Relaxed surfaces of Sr4Ge3N2 (P21/m)

Miller indices refer to the conventional cell with roughly a = 9.0 Å, b = 3.9 Å, c = 12.0 Å, beta = 97.9°. A slab's termination, or an adsorbate's site, needn't be the most stable one. Unless it was free, the lattice is the bulk crystal's, which may come from another functional.

A (100) slab (12 Ge, 8 N and 16 Sr atoms), relaxed in r2SCAN+rVV10:
36
Lattice="3.9329 0 0 0 12.0865 0 0 0 32.0256" pbc="T T F"
Sr 0.983 3.368 7.908
Ge 2.95 0.936 8.473
Sr 0.983 10.431 8.893
Ge 0.983 6.668 9.025
N 2.95 2.69 9.305
Ge 2.95 7.936 9.874
N 2.95 11.829 9.947
Sr 2.95 4.715 10.744
Sr 0.983 1.375 10.91
Sr 2.95 10.662 12.233
Sr 0.983 7.399 12.433
N 0.983 0.216 13.135
Ge 0.983 4.111 13.202
N 0.983 9.413 13.805
Ge 2.95 5.436 14.034
Sr 2.95 1.665 14.26
Ge 0.983 11.125 14.599
Sr 2.95 8.651 15.434
Sr 0.983 4.742 16.592
Ge 2.95 2.269 17.427
Sr 0.983 11.729 17.765
Ge 0.983 7.958 17.992
N 2.95 3.981 18.221
Ge 2.95 9.283 18.823
N 2.95 1.091 18.89
Sr 2.95 5.995 19.593
Sr 0.983 2.732 19.793
Sr 2.95 12.019 21.116
Sr 0.983 8.679 21.282
N 0.983 1.565 22.079
Ge 0.983 5.458 22.152
N 0.983 10.703 22.721
Ge 2.95 6.726 23.001
Sr 2.95 2.962 23.133
Ge 0.983 0.372 23.552
Sr 2.95 10.026 24.117

A (001) slab (6 Ge, 4 N and 8 Sr atoms), relaxed in r2SCAN+rVV10:
18
Lattice="3.9329 0 0 0 8.9881 0 0 0 25.4168" pbc="T T F"
Sr 2.95 8.811 7.89
Ge 2.95 3.214 8.038
Ge 0.983 2.046 8.918
Sr 0.983 5.571 8.878
N 2.95 7.185 9.674
Sr 0.983 8.551 11.202
Ge 2.95 6.139 11.28
Sr 2.95 2.894 11.552
N 0.983 1.59 12.74
N 2.95 7.398 12.677
Sr 0.983 6.094 13.865
Ge 0.983 2.849 14.137
Sr 2.95 0.437 14.215
N 0.983 1.803 15.743
Sr 2.95 3.417 16.539
Ge 2.95 6.943 16.499
Ge 0.983 5.774 17.379
Sr 0.983 0.177 17.527

A (10-2) slab (12 Ge, 8 N and 16 Sr atoms), relaxed in r2SCAN+rVV10 with the first 13 atoms held:
36
Lattice="3.9329 0 0 0 20.1499 0 0 0 25.0649" pbc="T T F"
Ge 0.983 2.55 11.011
Ge 2.95 13.292 11.044
N 0.983 4.388 11.368
Sr 0.983 6.922 11.376
Ge 2.95 18.1 11.374
N 2.95 8.927 11.734
Sr 0.983 10.712 11.654
Sr 0.983 15.625 12.031
Sr 0.983 0.035 13.034
Sr 2.95 4.093 13.167
Sr 2.95 8.653 14.17
Sr 2.95 13.566 14.546
N 0.983 15.351 14.467
Sr 0.983 7.587 7.81
Sr 2.95 11.474 8.108
Sr 2.95 15.958 8.836
Sr 2.95 0.76 9.162
N 0.983 2.416 9.155
N 2.95 7.007 9.366
Sr 2.95 4.372 9.453
Ge 0.983 13.488 9.457
Ge 0.983 18.278 9.834
Ge 2.95 8.874 9.866
Sr 2.95 17.499 14.773
N 2.95 20.003 14.773
Ge 0.983 6.191 14.888
Ge 0.983 10.948 15.117
Ge 2.95 1.656 15.164
Ge 0.983 15.728 16.34
N 0.983 17.531 16.349
Ge 2.95 6.119 16.445
Ge 2.95 10.832 16.646
Sr 0.983 19.918 16.783
N 2.95 1.812 17.003
Sr 0.983 3.456 17.059
Sr 0.983 8.48 17.442

A (20-1) slab (18 Ge, 12 N and 24 Sr atoms), relaxed in r2SCAN+rVV10:
54
Lattice="3.9329 0 0 0 24.5338 0 0 0 28.3544" pbc="T T F"
Sr 2.95 22.757 7.749
Ge 0.983 7.316 7.943
Sr 2.95 4.886 8.408
N 0.983 21.15 8.698
N 0.983 24.062 9.004
Sr 0.983 10.637 9.12
Ge 2.95 8.041 9.275
Ge 2.95 13.142 9.637
Sr 0.983 15.576 9.841
Sr 2.95 19.886 9.776
Ge 0.983 22.497 10.018
Sr 2.95 0.693 10.308
Ge 0.983 3.362 10.428
N 2.95 11.54 10.633
N 2.95 14.504 11.006
Sr 0.983 6.603 11.316
Ge 2.95 4.184 11.735
Ge 0.983 18.196 11.937
Sr 0.983 12.727 12.061
Sr 2.95 9.665 12.344
Sr 2.95 15.885 13.026
Ge 2.95 19.244 13.106
Sr 0.983 21.934 13.081
N 0.983 7.953 13.368
Ge 2.95 0.002 13.616
Sr 0.983 2.581 13.778
N 0.983 10.884 13.781
Sr 2.95 6.679 14.576
N 2.95 22.91 14.574
Ge 0.983 9.258 14.738
N 2.95 1.307 14.986
Ge 0.983 14.549 15.248
Sr 2.95 11.859 15.273
Sr 0.983 17.908 15.329
Sr 0.983 24.129 16.011
Sr 2.95 21.067 16.293
Ge 2.95 15.598 16.417
Ge 0.983 5.076 16.62
Sr 2.95 2.657 17.039
N 0.983 19.29 17.348
N 0.983 22.254 17.721
Ge 2.95 5.898 17.926
Sr 0.983 8.567 18.046
Ge 2.95 11.297 18.336
Sr 2.95 18.218 18.513
Sr 0.983 13.908 18.578
Ge 0.983 20.651 18.718
Ge 0.983 1.219 19.079
Sr 2.95 23.156 19.235
N 2.95 9.731 19.351
N 2.95 12.644 19.657
Sr 0.983 4.374 19.946
Ge 2.95 1.944 20.411
Sr 0.983 11.036 20.606
